Relaxed structures from a DFT study of Ti at the Σ17 (410)[001] symmetric tilt grain boundary in fcc Cu

They can include metastable forms and reference structures, such as a clean host or a free molecule. Learned potentials proposed many of the starting structures, and made any amorphous part.

A periodic cell (Cu161Ti), relaxed in r2SCAN with the first 27 atoms held:
162
Lattice="5.3635 -7.3714 0 5.3635 7.3714 0 0 0 23.923" pbc="T T T"
Cu 3.576 -4.219 0
Cu 7.151 -4.219 0
Cu 1.788 -2.368 0
Cu 5.363 -2.368 0
Cu 8.939 -2.368 0
Cu 3.576 -0.563 0
Cu 7.151 -0.563 0
Cu 5.363 3.152 0
Cu 5.363 6.808 0
Cu 5.363 -5.794 1.153
Cu 3.576 1.577 1.153
Cu 7.151 1.577 1.153
Cu 1.788 -0.205 1.53
Cu 5.363 -0.205 1.53
Cu 8.939 -0.205 1.53
Cu 3.576 -2.046 1.851
Cu 7.151 -2.046 1.851
Cu 5.363 5.325 1.851
Cu 3.576 -2.046 22.072
Cu 7.151 -2.046 22.072
Cu 5.363 5.325 22.072
Cu 1.788 -0.205 22.393
Cu 5.363 -0.205 22.393
Cu 8.939 -0.205 22.393
Cu 5.363 -5.794 22.77
Cu 3.576 1.577 22.77
Cu 7.151 1.577 22.77
Cu 5.364 -3.662 2.191
Cu 3.576 3.71 2.188
Cu 7.151 3.71 2.189
Cu 1.789 2.006 2.733
Cu 5.364 2.008 2.731
Cu 8.938 2.007 2.732
Cu 5.365 -7.176 3.201
Cu 3.574 0.189 3.2
Cu 7.156 0.19 3.201
Cu 5.366 -1.551 3.601
Cu 1.791 -1.55 3.607
Cu 8.941 -1.55 3.607
Cu 3.573 -3.251 4.019
Cu 7.157 -3.252 4.018
Cu 5.365 4.122 4.018
Cu 5.365 -4.966 4.433
Cu 3.582 2.403 4.431
Cu 7.151 2.403 4.431
Cu 5.367 0.64 4.875
Cu 1.792 0.653 4.888
Cu 8.941 0.652 4.889
Cu 3.581 -1.101 5.349
Cu 5.368 6.282 5.343
Cu 7.157 -1.101 5.35
Cu 5.369 -2.819 5.748
Cu 3.586 4.549 5.767
Cu 7.152 4.549 5.768
Cu 3.569 -4.547 6.172
Cu 7.169 -4.548 6.171
Cu 5.369 2.815 6.169
Cu 5.371 -6.267 6.607
Cu 3.598 1.088 6.594
Cu 7.139 1.088 6.595
Cu 5.371 -0.669 7.071
Cu 1.796 -0.644 7.055
Cu 8.947 -0.643 7.056
Cu 3.575 -2.41 7.515
Cu 7.168 -2.408 7.514
Cu 5.37 4.974 7.5
Cu 5.373 -4.112 7.886
Cu 3.615 3.255 7.925
Cu 7.127 3.254 7.925
Cu 5.37 1.533 8.346
Cu 1.829 1.559 8.332
Cu 8.913 1.558 8.332
Cu 5.373 7.214 8.749
Cu 3.586 -0.212 8.756
Cu 7.158 -0.215 8.756
Cu 5.37 -2.068 9.244
Cu 1.765 -1.96 9.2
Cu 8.981 -1.965 9.204
Cu 3.467 -3.681 9.748
Cu 7.271 -3.684 9.741
Cu 5.377 3.672 9.777
Cu 3.609 2.019 10.109
Cu 7.138 2.011 10.107
Ti 5.37 -5.235 10.157
Cu 5.373 0.169 10.425
Cu 1.809 0.203 10.451
Cu 8.937 0.199 10.45
Cu 3.588 -1.595 10.822
Cu 7.156 -1.599 10.821
Cu 5.376 5.817 10.814
Cu 7.124 4.226 11.944
Cu 5.37 -6.821 12.01
Cu 3.602 0.545 11.973
Cu 7.145 0.541 11.974
Cu 5.374 2.348 11.975
Cu 1.858 2.386 11.995
Cu 8.883 2.382 11.998
Cu 3.621 4.227 11.951
Cu 5.367 -3.172 12.071
Cu 3.569 -1.593 13.131
Cu 7.174 -1.596 13.13
Cu 5.373 5.768 13.127
Cu 1.806 0.2 13.5
Cu 5.372 0.171 13.509
Cu 8.937 0.198 13.503
Cu 5.372 -5.305 13.81
Cu 3.603 2.017 13.845
Cu 7.139 2.016 13.846
Cu 3.562 -3.72 14.192
Cu 7.18 -3.721 14.193
Cu 5.37 3.643 14.172
Cu 1.787 -2.01 14.714
Cu 5.37 -2.027 14.709
Cu 8.956 -2.01 14.713
Cu 3.581 -0.208 15.183
Cu 7.157 -0.209 15.184
Cu 5.372 7.177 15.167
Cu 1.794 1.539 15.587
Cu 5.37 1.528 15.601
Cu 8.948 1.54 15.586
Cu 5.37 -4.135 16.002
Cu 3.59 3.242 16.002
Cu 7.151 3.242 16.001
Cu 3.579 -2.414 16.414
Cu 7.16 -2.414 16.413
Cu 5.37 4.961 16.417
Cu 1.791 -0.659 16.87
Cu 5.368 -0.663 16.87
Cu 8.947 -0.658 16.868
Cu 5.368 -6.284 17.323
Cu 3.578 1.089 17.328
Cu 7.159 1.089 17.328
Cu 3.578 -4.556 17.75
Cu 7.158 -4.555 17.75
Cu 5.369 2.814 17.753
Cu 5.367 -2.835 18.154
Cu 3.58 4.54 18.157
Cu 7.155 4.54 18.158
Cu 3.58 -1.102 18.579
Cu 7.155 -1.102 18.578
Cu 5.367 6.27 18.578
Cu 1.789 0.645 19.036
Cu 5.367 0.644 19.039
Cu 8.942 0.645 19.035
Cu 5.365 -4.973 19.492
Cu 3.579 2.398 19.496
Cu 7.153 2.398 19.497
Cu 3.577 -3.254 19.905
Cu 7.152 -3.254 19.904
Cu 5.365 4.118 19.904
Cu 1.788 -1.553 20.314
Cu 5.366 -1.556 20.314
Cu 8.94 -1.553 20.314
Cu 5.364 -7.183 20.724
Cu 3.577 0.189 20.723
Cu 7.153 0.189 20.723
Cu 1.788 2.005 21.19
Cu 5.364 2.006 21.193
Cu 8.94 2.004 21.19
Cu 5.364 -3.662 21.732
Cu 3.575 3.71 21.732
Cu 7.152 3.711 21.733

A periodic cell (Cu161Ti), relaxed in r2SCAN with the first 27 atoms held:
162
Lattice="5.3635 -7.3714 0 5.3635 7.3714 0 0 0 23.923" pbc="T T T"
Cu 3.576 -4.219 0
Cu 7.151 -4.219 0
Cu 1.788 -2.368 0
Cu 5.363 -2.368 0
Cu 8.939 -2.368 0
Cu 3.576 -0.563 0
Cu 7.151 -0.563 0
Cu 5.363 3.152 0
Cu 5.363 6.808 0
Cu 5.363 -5.794 1.153
Cu 3.576 1.577 1.153
Cu 7.151 1.577 1.153
Cu 1.788 -0.205 1.53
Cu 5.363 -0.205 1.53
Cu 8.939 -0.205 1.53
Cu 3.576 -2.046 1.851
Cu 7.151 -2.046 1.851
Cu 5.363 5.325 1.851
Cu 3.576 -2.046 22.072
Cu 7.151 -2.046 22.072
Cu 5.363 5.325 22.072
Cu 1.788 -0.205 22.393
Cu 5.363 -0.205 22.393
Cu 8.939 -0.205 22.393
Cu 5.363 -5.794 22.77
Cu 3.576 1.577 22.77
Cu 7.151 1.577 22.77
Cu 5.364 -3.662 2.187
Cu 3.577 3.711 2.19
Cu 7.151 3.711 2.19
Cu 1.788 2.007 2.729
Cu 5.364 2.008 2.727
Cu 8.941 2.007 2.73
Cu 5.365 -7.18 3.2
Cu 3.575 0.19 3.2
Cu 7.153 0.19 3.2
Cu 1.787 -1.552 3.605
Cu 5.366 -1.553 3.601
Cu 8.944 -1.552 3.605
Cu 3.577 -3.252 4.015
Cu 7.156 -3.253 4.016
Cu 5.365 4.118 4.019
Cu 5.366 -4.972 4.426
Cu 3.578 2.402 4.424
Cu 7.154 2.402 4.423
Cu 1.791 0.648 4.886
Cu 5.367 0.648 4.877
Cu 8.942 0.648 4.886
Cu 3.573 -1.104 5.339
Cu 7.164 -1.104 5.339
Cu 5.368 6.271 5.344
Cu 5.369 -2.831 5.748
Cu 3.583 4.545 5.766
Cu 7.156 4.544 5.765
Cu 7.16 -4.55 6.165
Cu 3.579 -4.549 6.165
Cu 5.369 2.82 6.167
Cu 5.369 -6.281 6.598
Cu 3.584 1.094 6.592
Cu 7.156 1.095 6.591
Cu 5.371 -0.671 7.021
Cu 1.792 -0.654 7.059
Cu 8.95 -0.655 7.059
Cu 3.586 -2.415 7.505
Cu 7.159 -2.415 7.506
Cu 5.372 4.969 7.512
Cu 5.372 -4.115 7.897
Cu 3.589 3.246 7.918
Cu 7.156 3.246 7.918
Cu 5.371 1.526 8.323
Cu 1.799 1.556 8.317
Cu 8.943 1.555 8.317
Cu 3.617 -0.213 8.716
Cu 7.127 -0.211 8.715
Cu 5.374 7.18 8.774
Cu 1.809 -2.017 9.21
Cu 5.374 -2.02 9.211
Cu 8.94 -2.016 9.21
Cu 5.373 3.619 9.713
Cu 3.576 -3.713 9.751
Cu 7.173 -3.711 9.752
Cu 5.375 -5.295 10.076
Cu 3.592 2.039 10.095
Cu 7.153 2.039 10.094
Cu 1.851 0.208 10.364
Cu 5.373 0.199 10.429
Cu 8.897 0.209 10.361
Cu 3.597 -1.581 10.805
Cu 7.154 -1.579 10.804
Cu 5.375 5.72 10.783
Ti 5.372 -6.86 11.966
Cu 5.374 -3.178 11.979
Cu 3.574 0.562 11.958
Cu 7.173 0.562 11.957
Cu 1.812 2.382 11.957
Cu 5.373 2.373 11.959
Cu 8.933 2.384 11.96
Cu 3.59 4.237 11.958
Cu 7.154 4.237 11.959
Cu 3.592 -1.58 13.118
Cu 7.154 -1.58 13.118
Cu 5.373 5.716 13.132
Cu 5.373 0.198 13.488
Cu 1.853 0.212 13.559
Cu 8.892 0.213 13.559
Cu 3.592 2.037 13.823
Cu 7.151 2.039 13.822
Cu 5.372 -5.292 13.85
Cu 3.569 -3.714 14.17
Cu 7.174 -3.714 14.169
Cu 5.371 3.618 14.208
Cu 1.804 -2.016 14.711
Cu 5.372 -2.023 14.707
Cu 8.94 -2.016 14.712
Cu 5.372 7.178 15.14
Cu 3.617 -0.212 15.207
Cu 7.125 -0.212 15.206
Cu 5.37 1.525 15.597
Cu 1.8 1.555 15.608
Cu 8.942 1.554 15.608
Cu 5.37 -4.115 16.028
Cu 3.588 3.244 16.001
Cu 7.153 3.244 16.001
Cu 3.583 -2.416 16.414
Cu 7.157 -2.416 16.415
Cu 5.371 4.969 16.411
Cu 1.789 -0.655 16.863
Cu 5.369 -0.671 16.9
Cu 8.951 -0.654 16.861
Cu 5.37 -6.285 17.323
Cu 3.583 1.094 17.331
Cu 7.153 1.094 17.33
Cu 3.578 -4.55 17.758
Cu 7.16 -4.549 17.758
Cu 5.369 2.819 17.754
Cu 5.367 -2.83 18.174
Cu 3.582 4.544 18.155
Cu 7.154 4.543 18.155
Cu 3.572 -1.102 18.583
Cu 7.163 -1.103 18.582
Cu 5.368 6.271 18.578
Cu 1.792 0.647 19.036
Cu 5.366 0.647 19.043
Cu 8.942 0.647 19.036
Cu 5.366 -4.974 19.496
Cu 3.578 2.403 19.498
Cu 7.153 2.401 19.499
Cu 3.575 -3.252 19.908
Cu 7.155 -3.251 19.908
Cu 5.365 4.119 19.904
Cu 1.786 -1.552 20.316
Cu 5.365 -1.551 20.32
Cu 8.944 -1.552 20.316
Cu 5.364 -7.18 20.722
Cu 3.577 0.19 20.723
Cu 7.153 0.19 20.723
Cu 1.788 2.007 21.193
Cu 5.364 2.008 21.194
Cu 8.94 2.006 21.193
Cu 5.364 -3.661 21.733
Cu 3.577 3.712 21.732
Cu 7.151 3.711 21.732

A slab (Cu161Ti), relaxed in r2SCAN with the first 27 atoms held:
162
Lattice="5.3635 -7.3714 0 5.3635 7.3714 0 0 0 35.94" pbc="T T F"
Cu 3.577 -2.036 16.774
Cu 7.152 -2.036 16.774
Cu 5.364 5.335 16.774
Cu 1.789 -0.191 17.088
Cu 5.364 -0.191 17.088
Cu 8.94 -0.191 17.088
Cu 5.364 -5.777 17.466
Cu 3.577 1.594 17.466
Cu 7.152 1.594 17.466
Cu 3.577 -4.198 18.611
Cu 7.152 -4.198 18.611
Cu 1.789 -2.352 18.621
Cu 5.364 -2.352 18.621
Cu 8.94 -2.352 18.621
Cu 3.577 -0.542 18.62
Cu 7.152 -0.542 18.62
Cu 5.364 3.173 18.611
Cu 5.364 6.829 18.62
Cu 5.364 -5.769 19.77
Cu 3.577 1.602 19.77
Cu 7.152 1.602 19.77
Cu 1.789 -0.186 20.148
Cu 5.364 -0.186 20.148
Cu 8.94 -0.186 20.148
Cu 3.577 -2.028 20.471
Cu 7.152 -2.028 20.471
Cu 5.364 5.343 20.471
Cu 5.375 -6.614 6.366
Cu 3.633 0.706 6.453
Cu 7.113 0.699 6.452
Cu 1.852 2.433 6.761
Cu 5.376 2.422 6.85
Cu 8.895 2.427 6.758
Cu 5.371 -3.237 7.152
Cu 3.614 4.166 7.248
Cu 7.136 4.163 7.249
Cu 3.598 -1.527 7.597
Cu 7.147 -1.53 7.597
Cu 5.377 5.901 7.613
Cu 1.829 0.18 7.986
Cu 5.372 0.192 8.039
Cu 8.921 0.174 7.982
Ti 5.372 -5.388 8.459
Cu 3.58 1.988 8.509
Cu 7.169 1.982 8.51
Cu 3.557 -3.617 8.92
Cu 7.187 -3.615 8.921
Cu 5.376 3.743 8.938
Cu 5.372 -1.934 9.342
Cu 1.787 -1.891 9.368
Cu 8.962 -1.893 9.369
Cu 3.593 -0.197 9.795
Cu 7.154 -0.199 9.795
Cu 5.376 7.18 9.818
Cu 1.829 1.539 10.25
Cu 5.371 1.538 10.237
Cu 8.918 1.536 10.249
Cu 5.373 -4.082 10.691
Cu 3.592 3.279 10.671
Cu 7.154 3.277 10.671
Cu 3.585 -2.368 11.105
Cu 7.161 -2.367 11.104
Cu 5.373 4.992 11.119
Cu 1.801 -0.634 11.543
Cu 5.371 -0.639 11.535
Cu 8.945 -0.634 11.543
Cu 5.372 -6.262 11.975
Cu 3.596 1.1 12
Cu 7.142 1.1 11.999
Cu 3.578 -4.537 12.42
Cu 7.163 -4.537 12.42
Cu 5.369 2.825 12.422
Cu 3.583 4.562 12.841
Cu 7.157 4.561 12.841
Cu 5.369 -2.802 12.858
Cu 3.581 -1.08 13.27
Cu 7.157 -1.08 13.269
Cu 5.369 6.296 13.269
Cu 1.79 0.665 13.715
Cu 5.368 0.657 13.73
Cu 8.945 0.665 13.713
Cu 5.368 -4.959 14.167
Cu 3.581 2.415 14.171
Cu 7.154 2.415 14.171
Cu 3.577 -3.24 14.59
Cu 7.156 -3.239 14.589
Cu 5.367 4.134 14.589
Cu 1.791 -1.537 15.007
Cu 5.367 -1.536 15.014
Cu 8.942 -1.536 15.006
Cu 5.365 -7.164 15.416
Cu 3.575 0.207 15.417
Cu 7.158 0.207 15.417
Cu 1.79 2.019 15.878
Cu 5.365 2.02 15.879
Cu 8.941 2.019 15.878
Cu 5.365 -3.65 16.42
Cu 3.577 3.723 16.422
Cu 7.152 3.723 16.423
Cu 5.364 -3.642 20.823
Cu 3.576 3.73 20.821
Cu 7.153 3.73 20.82
Cu 1.789 2.025 21.355
Cu 5.365 2.025 21.355
Cu 8.941 2.025 21.355
Cu 5.365 -7.159 21.818
Cu 3.576 0.213 21.818
Cu 7.153 0.213 21.818
Cu 1.789 -1.532 22.236
Cu 5.365 -1.532 22.236
Cu 8.941 -1.532 22.236
Cu 3.576 -3.234 22.648
Cu 7.152 -3.234 22.648
Cu 5.364 4.138 22.648
Cu 5.365 -4.952 23.063
Cu 3.578 2.42 23.062
Cu 7.153 2.421 23.062
Cu 1.791 0.673 23.514
Cu 5.367 0.673 23.512
Cu 8.942 0.673 23.514
Cu 3.58 -1.072 23.966
Cu 7.155 -1.072 23.966
Cu 5.367 6.299 23.967
Cu 5.369 -2.805 24.402
Cu 3.581 4.566 24.402
Cu 7.156 4.566 24.403
Cu 3.582 -4.526 24.814
Cu 7.158 -4.526 24.814
Cu 5.37 2.845 24.815
Cu 5.37 -6.254 25.242
Cu 3.583 1.118 25.241
Cu 7.158 1.118 25.241
Cu 1.795 -0.626 25.691
Cu 5.37 -0.625 25.689
Cu 8.946 -0.626 25.691
Cu 3.583 -2.362 26.139
Cu 7.159 -2.362 26.139
Cu 5.37 5.01 26.139
Cu 5.371 -4.08 26.571
Cu 3.583 3.291 26.572
Cu 7.159 3.291 26.572
Cu 1.794 1.573 26.979
Cu 5.37 1.573 26.98
Cu 8.945 1.573 26.979
Cu 3.582 -0.178 27.395
Cu 7.158 -0.178 27.396
Cu 5.37 7.193 27.396
Cu 1.794 -1.972 27.902
Cu 5.37 -1.971 27.901
Cu 8.945 -1.971 27.902
Cu 3.583 -3.68 28.321
Cu 7.158 -3.68 28.321
Cu 5.37 3.692 28.321
Cu 5.37 -5.404 28.677
Cu 3.582 1.967 28.677
Cu 7.158 1.968 28.677
Cu 1.794 0.254 29.066
Cu 5.37 0.254 29.066
Cu 8.946 0.254 29.066
Cu 3.582 -1.433 29.453
Cu 7.158 -1.433 29.453
Cu 5.37 5.939 29.454

A slab (Cu161Ti), relaxed in r2SCAN with the first 27 atoms held:
162
Lattice="5.3635 -7.3714 0 5.3635 7.3714 0 0 0 35.94" pbc="T T F"
Cu 3.577 -2.036 16.774
Cu 7.152 -2.036 16.774
Cu 5.364 5.335 16.774
Cu 1.789 -0.191 17.088
Cu 5.364 -0.191 17.088
Cu 8.94 -0.191 17.088
Cu 5.364 -5.777 17.466
Cu 3.577 1.594 17.466
Cu 7.152 1.594 17.466
Cu 3.577 -4.198 18.611
Cu 7.152 -4.198 18.611
Cu 1.789 -2.352 18.621
Cu 5.364 -2.352 18.621
Cu 8.94 -2.352 18.621
Cu 3.577 -0.542 18.62
Cu 7.152 -0.542 18.62
Cu 5.364 3.173 18.611
Cu 5.364 6.829 18.62
Cu 5.364 -5.769 19.77
Cu 3.577 1.602 19.77
Cu 7.152 1.602 19.77
Cu 1.789 -0.186 20.148
Cu 5.364 -0.186 20.148
Cu 8.94 -0.186 20.148
Cu 3.577 -2.028 20.471
Cu 7.152 -2.028 20.471
Cu 5.364 5.343 20.471
Cu 3.566 0.747 6.43
Cu 7.178 0.747 6.431
Cu 5.375 -6.629 6.457
Cu 1.815 2.412 6.836
Cu 5.371 2.435 6.806
Cu 8.934 2.412 6.835
Cu 5.373 -3.245 7.161
Cu 3.606 4.127 7.234
Cu 7.138 4.124 7.234
Cu 3.551 -1.511 7.535
Cu 7.195 -1.507 7.537
Cu 5.375 5.87 7.602
Cu 5.372 0.202 7.947
Cu 1.795 0.208 8.018
Cu 8.953 0.212 8.018
Cu 5.376 -5.368 8.511
Cu 3.61 1.964 8.508
Cu 7.136 1.965 8.509
Cu 3.551 -3.663 8.918
Cu 7.199 -3.66 8.919
Cu 5.371 3.733 8.932
Cu 1.801 -1.909 9.345
Ti 5.372 -1.922 9.312
Cu 8.946 -1.903 9.345
Cu 3.558 -0.166 9.8
Cu 7.184 -0.166 9.801
Cu 5.375 7.188 9.797
Cu 5.371 1.513 10.227
Cu 1.786 1.552 10.237
Cu 8.959 1.551 10.236
Cu 5.375 -4.112 10.686
Cu 3.597 3.265 10.666
Cu 7.147 3.265 10.666
Cu 3.553 -2.369 11.115
Cu 7.193 -2.368 11.116
Cu 5.37 5.005 11.101
Cu 1.787 -0.629 11.541
Cu 8.954 -0.628 11.54
Cu 5.372 -0.625 11.566
Cu 5.369 -6.28 11.998
Cu 3.581 1.102 11.991
Cu 7.16 1.105 11.991
Cu 3.577 -4.541 12.417
Cu 7.164 -4.542 12.418
Cu 5.369 2.824 12.414
Cu 5.371 -2.811 12.827
Cu 7.139 4.554 12.849
Cu 3.596 4.554 12.85
Cu 3.576 -1.08 13.274
Cu 7.161 -1.079 13.276
Cu 5.367 6.284 13.276
Cu 1.791 0.664 13.716
Cu 5.367 0.673 13.736
Cu 8.945 0.665 13.718
Cu 5.367 -4.955 14.169
Cu 3.58 2.412 14.172
Cu 7.155 2.412 14.171
Cu 3.579 -3.239 14.585
Cu 7.153 -3.239 14.587
Cu 5.366 4.124 14.603
Cu 1.79 -1.537 15.006
Cu 5.366 -1.539 15.004
Cu 8.944 -1.536 15.007
Cu 5.366 -7.163 15.417
Cu 3.576 0.207 15.417
Cu 7.155 0.207 15.416
Cu 1.789 2.018 15.879
Cu 5.365 2.024 15.89
Cu 8.941 2.02 15.879
Cu 5.365 -3.648 16.42
Cu 3.572 3.723 16.422
Cu 7.157 3.723 16.422
Cu 5.364 -3.642 20.821
Cu 3.577 3.73 20.822
Cu 7.152 3.73 20.822
Cu 1.79 2.024 21.355
Cu 5.365 2.026 21.356
Cu 8.941 2.024 21.355
Cu 5.365 -7.158 21.818
Cu 3.577 0.213 21.819
Cu 7.153 0.213 21.819
Cu 1.79 -1.532 22.236
Cu 5.365 -1.531 22.235
Cu 8.94 -1.532 22.236
Cu 3.577 -3.234 22.647
Cu 7.153 -3.234 22.647
Cu 5.365 4.138 22.648
Cu 5.366 -4.951 23.063
Cu 3.577 2.421 23.064
Cu 7.154 2.42 23.064
Cu 1.791 0.673 23.515
Cu 5.367 0.674 23.514
Cu 8.943 0.673 23.515
Cu 3.58 -1.073 23.967
Cu 7.156 -1.072 23.967
Cu 5.368 6.299 23.966
Cu 5.369 -2.804 24.402
Cu 3.581 4.566 24.403
Cu 7.157 4.566 24.402
Cu 3.583 -4.525 24.815
Cu 7.157 -4.525 24.815
Cu 5.37 2.846 24.815
Cu 5.37 -6.253 25.243
Cu 3.583 1.118 25.242
Cu 7.158 1.118 25.242
Cu 1.795 -0.625 25.691
Cu 5.371 -0.624 25.691
Cu 8.947 -0.625 25.691
Cu 3.583 -2.361 26.14
Cu 7.159 -2.361 26.14
Cu 5.371 5.011 26.14
Cu 5.371 -4.079 26.572
Cu 3.583 3.292 26.572
Cu 7.159 3.292 26.572
Cu 1.795 1.574 26.98
Cu 5.37 1.574 26.98
Cu 8.946 1.574 26.98
Cu 3.582 -0.178 27.396
Cu 7.158 -0.178 27.396
Cu 5.37 7.193 27.397
Cu 1.794 -1.971 27.903
Cu 5.37 -1.971 27.902
Cu 8.946 -1.971 27.903
Cu 3.582 -3.679 28.322
Cu 7.159 -3.679 28.322
Cu 5.371 3.692 28.322
Cu 5.37 -5.403 28.677
Cu 3.582 1.968 28.678
Cu 7.157 1.968 28.678
Cu 1.795 0.254 29.067
Cu 5.371 0.254 29.066
Cu 8.947 0.254 29.067
Cu 3.582 -1.432 29.455
Cu 7.158 -1.432 29.454
Cu 5.37 5.939 29.456

A slab (Cu161Ti), relaxed in r2SCAN with the first 27 atoms held:
162
Lattice="5.3635 -7.3714 0 5.3635 7.3714 0 0 0 35.94" pbc="T T F"
Cu 3.577 -2.036 16.774
Cu 7.152 -2.036 16.774
Cu 5.364 5.335 16.774
Cu 1.789 -0.191 17.088
Cu 5.364 -0.191 17.088
Cu 8.94 -0.191 17.088
Cu 5.364 -5.777 17.466
Cu 3.577 1.594 17.466
Cu 7.152 1.594 17.466
Cu 3.577 -4.198 18.611
Cu 7.152 -4.198 18.611
Cu 1.789 -2.352 18.621
Cu 5.364 -2.352 18.621
Cu 8.94 -2.352 18.621
Cu 3.577 -0.542 18.62
Cu 7.152 -0.542 18.62
Cu 5.364 3.173 18.611
Cu 5.364 6.829 18.62
Cu 5.364 -5.769 19.77
Cu 3.577 1.602 19.77
Cu 7.152 1.602 19.77
Cu 1.789 -0.186 20.148
Cu 5.364 -0.186 20.148
Cu 8.94 -0.186 20.148
Cu 3.577 -2.028 20.471
Cu 7.152 -2.028 20.471
Cu 5.364 5.343 20.471
Cu 5.351 -6.677 6.447
Cu 3.61 0.695 6.449
Cu 7.16 0.771 6.419
Cu 1.798 2.407 6.764
Cu 5.374 2.405 6.841
Cu 8.948 2.399 6.841
Cu 5.353 -3.229 7.169
Cu 3.603 4.148 7.169
Cu 7.163 4.129 7.242
Cu 7.158 -1.507 7.517
Cu 3.574 -1.508 7.608
Cu 5.387 5.864 7.607
Cu 1.799 0.2 8.003
Cu 5.395 0.176 8.007
Cu 8.927 0.173 8.005
Cu 5.357 -5.425 8.499
Cu 3.606 1.95 8.499
Cu 7.16 1.974 8.51
Cu 3.599 -3.646 8.926
Ti 7.161 -3.635 8.904
Cu 5.36 3.731 8.925
Cu 1.801 -1.918 9.359
Cu 5.342 -1.89 9.355
Cu 8.975 -1.89 9.358
Cu 3.571 -0.184 9.802
Cu 7.159 -0.216 9.783
Cu 5.388 7.185 9.802
Cu 1.799 1.518 10.248
Cu 5.381 1.522 10.23
Cu 8.939 1.521 10.23
Cu 5.34 -4.106 10.689
Cu 3.619 3.266 10.69
Cu 7.159 3.262 10.665
Cu 3.576 -2.37 11.105
Cu 7.16 -2.357 11.135
Cu 5.38 5.002 11.105
Cu 5.369 -0.639 11.544
Cu 8.949 -0.637 11.543
Cu 1.795 -0.653 11.552
Cu 5.367 -6.277 11.986
Cu 3.587 1.094 11.987
Cu 7.157 1.09 11.982
Cu 3.565 -4.549 12.427
Cu 7.159 -4.543 12.402
Cu 5.385 2.822 12.428
Cu 5.364 -2.814 12.846
Cu 7.156 4.546 12.843
Cu 3.587 4.557 12.846
Cu 3.578 -1.083 13.273
Cu 7.156 -1.075 13.292
Cu 5.372 6.289 13.274
Cu 1.792 0.664 13.714
Cu 5.367 0.661 13.715
Cu 8.943 0.661 13.714
Cu 5.369 -4.962 14.166
Cu 3.578 2.41 14.168
Cu 7.156 2.403 14.187
Cu 3.577 -3.242 14.589
Cu 7.154 -3.244 14.585
Cu 5.368 4.13 14.59
Cu 1.791 -1.54 15.008
Cu 5.364 -1.539 15.008
Cu 8.944 -1.538 15.007
Cu 5.366 -7.165 15.416
Cu 3.577 0.206 15.417
Cu 7.154 0.207 15.425
Cu 1.789 2.018 15.878
Cu 5.362 2.016 15.88
Cu 8.945 2.016 15.88
Cu 5.365 -3.649 16.418
Cu 3.577 3.722 16.418
Cu 7.152 3.723 16.422
Cu 5.365 -3.642 20.821
Cu 3.577 3.73 20.821
Cu 7.152 3.729 20.82
Cu 1.789 2.025 21.355
Cu 5.365 2.025 21.355
Cu 8.94 2.025 21.355
Cu 5.364 -7.159 21.819
Cu 3.577 0.213 21.818
Cu 7.153 0.213 21.818
Cu 1.789 -1.532 22.235
Cu 5.365 -1.532 22.235
Cu 8.94 -1.532 22.235
Cu 3.577 -3.234 22.648
Cu 7.152 -3.234 22.648
Cu 5.365 4.137 22.648
Cu 5.365 -4.951 23.063
Cu 3.578 2.42 23.063
Cu 7.153 2.421 23.064
Cu 1.791 0.673 23.513
Cu 5.367 0.673 23.514
Cu 8.942 0.673 23.513
Cu 3.58 -1.073 23.966
Cu 7.155 -1.072 23.966
Cu 5.367 6.299 23.966
Cu 5.369 -2.805 24.403
Cu 3.581 4.567 24.403
Cu 7.157 4.567 24.403
Cu 3.582 -4.526 24.815
Cu 7.158 -4.526 24.815
Cu 5.37 2.846 24.815
Cu 5.37 -6.253 25.241
Cu 3.582 1.118 25.241
Cu 7.158 1.118 25.243
Cu 1.795 -0.625 25.69
Cu 5.371 -0.625 25.691
Cu 8.946 -0.625 25.691
Cu 3.583 -2.361 26.14
Cu 7.158 -2.361 26.14
Cu 5.37 5.01 26.14
Cu 5.371 -4.08 26.572
Cu 3.583 3.292 26.572
Cu 7.159 3.292 26.572
Cu 1.794 1.574 26.98
Cu 5.37 1.574 26.98
Cu 8.946 1.574 26.98
Cu 3.582 -0.178 27.396
Cu 7.158 -0.178 27.397
Cu 5.37 7.194 27.396
Cu 1.794 -1.971 27.902
Cu 5.37 -1.971 27.902
Cu 8.945 -1.97 27.902
Cu 3.583 -3.679 28.322
Cu 7.158 -3.679 28.322
Cu 5.37 3.692 28.321
Cu 5.37 -5.404 28.678
Cu 3.582 1.968 28.677
Cu 7.157 1.968 28.677
Cu 1.795 0.254 29.066
Cu 5.37 0.254 29.067
Cu 8.946 0.254 29.066
Cu 3.582 -1.433 29.455
Cu 7.158 -1.432 29.455
Cu 5.37 5.939 29.454
